Relaxed structures: In0.875Ga0.125As/In0.6875Al0.25Ga0.0625As on In0.375Al0.625As(001)

Each layer is strained to the substrate's lattice, and an alloy is one quasirandom cell.

A superlattice of the two layers (Al6As48Ga5In37), relaxed in r2SCAN:
96
Lattice="8.235 0 0 0 8.235 0 0 0 37.0143" pbc="T T T"
In 0.028 0.036 0.736
In 0.022 4.087 0.745
In 4.091 0.033 0.803
Ga 4.088 4.09 0.801
As 6.09 4.084 2.227
As 6.197 0.028 2.317
As 2.137 4.096 2.293
As 2.038 0.022 2.387
In 6.165 6.152 3.84
In 6.165 2.08 3.907
In 2.064 6.153 3.903
In 2.066 2.083 3.97
As 4.145 2.058 5.542
As 8.203 2.067 5.529
As 4.135 6.174 5.471
As 8.213 6.164 5.46
In 4.149 4.145 7.095
In 8.202 4.143 7.096
In 4.145 8.205 7.098
In 8.2 8.206 7.1
As 2.058 4.119 8.629
As 2.065 0 8.653
As 6.176 4.217 8.737
As 6.162 8.133 8.761
In 2.078 2.075 10.231
In 6.163 2.072 10.23
In 2.073 6.162 10.227
Ga 6.163 6.159 10.235
As 4.214 6.085 11.746
As 8.138 6.176 11.686
As 0.001 2.052 11.789
As 4.124 2.154 11.85
Ga 4.146 4.146 13.277
In 8.212 4.145 13.326
In 4.144 8.208 13.286
In 8.207 8.201 13.333
As 2.182 4.152 14.75
As 6.056 4.138 14.816
As 2.082 8.209 14.858
As 6.151 8.216 14.926
In 2.127 2.091 16.371
In 6.109 2.089 16.435
In 2.126 6.149 16.435
In 6.105 6.146 16.499
As 0.021 2.087 17.894
As 0.026 6.151 17.961
As 4.097 2.061 18.107
As 4.082 6.17 18.176
In 0.037 0.027 19.489
Al 4.093 0.024 19.506
In 0.037 4.092 19.54
Ga 4.093 4.09 19.517
As 6.076 0.007 20.918
As 6.069 4.109 20.944
As 2.175 0.107 21.031
As 2.18 4.014 21.054
Al 2.135 2.053 22.539
In 6.105 2.051 22.532
In 2.133 6.183 22.523
In 6.092 6.183 22.514
As 0.098 2.059 23.903
As 8.227 6.177 23.988
As 4.021 2.055 24.141
As 4.117 6.178 24.226
In 0.015 0.022 25.542
In 0.014 4.097 25.542
Al 4.105 0.015 25.551
Al 4.105 4.101 25.55
As 2.171 0 27.025
As 6.068 0.011 27.003
As 2.17 4.116 27.029
As 6.069 4.107 27.008
In 2.137 2.056 28.62
In 6.099 2.056 28.618
In 2.131 6.178 28.621
In 6.097 6.179 28.619
As 0.002 2.043 30.086
As 0.006 6.192 30.108
As 4.118 2.052 30.327
As 4.102 6.184 30.346
In 0.025 0.014 31.713
Al 4.104 0.013 31.72
In 0.026 4.105 31.658
Ga 4.107 4.106 31.699
As 6.094 4.119 33.109
As 2.178 0.098 33.239
As 2.155 4.024 33.191
As 6.071 8.232 33.155
Al 2.118 2.083 34.702
In 6.12 2.079 34.721
In 2.115 6.157 34.71
In 6.11 6.154 34.727
As 0.107 2.066 36.102
As 0.001 6.176 36.216
As 4.01 2.158 36.28
As 4.105 6.08 36.392
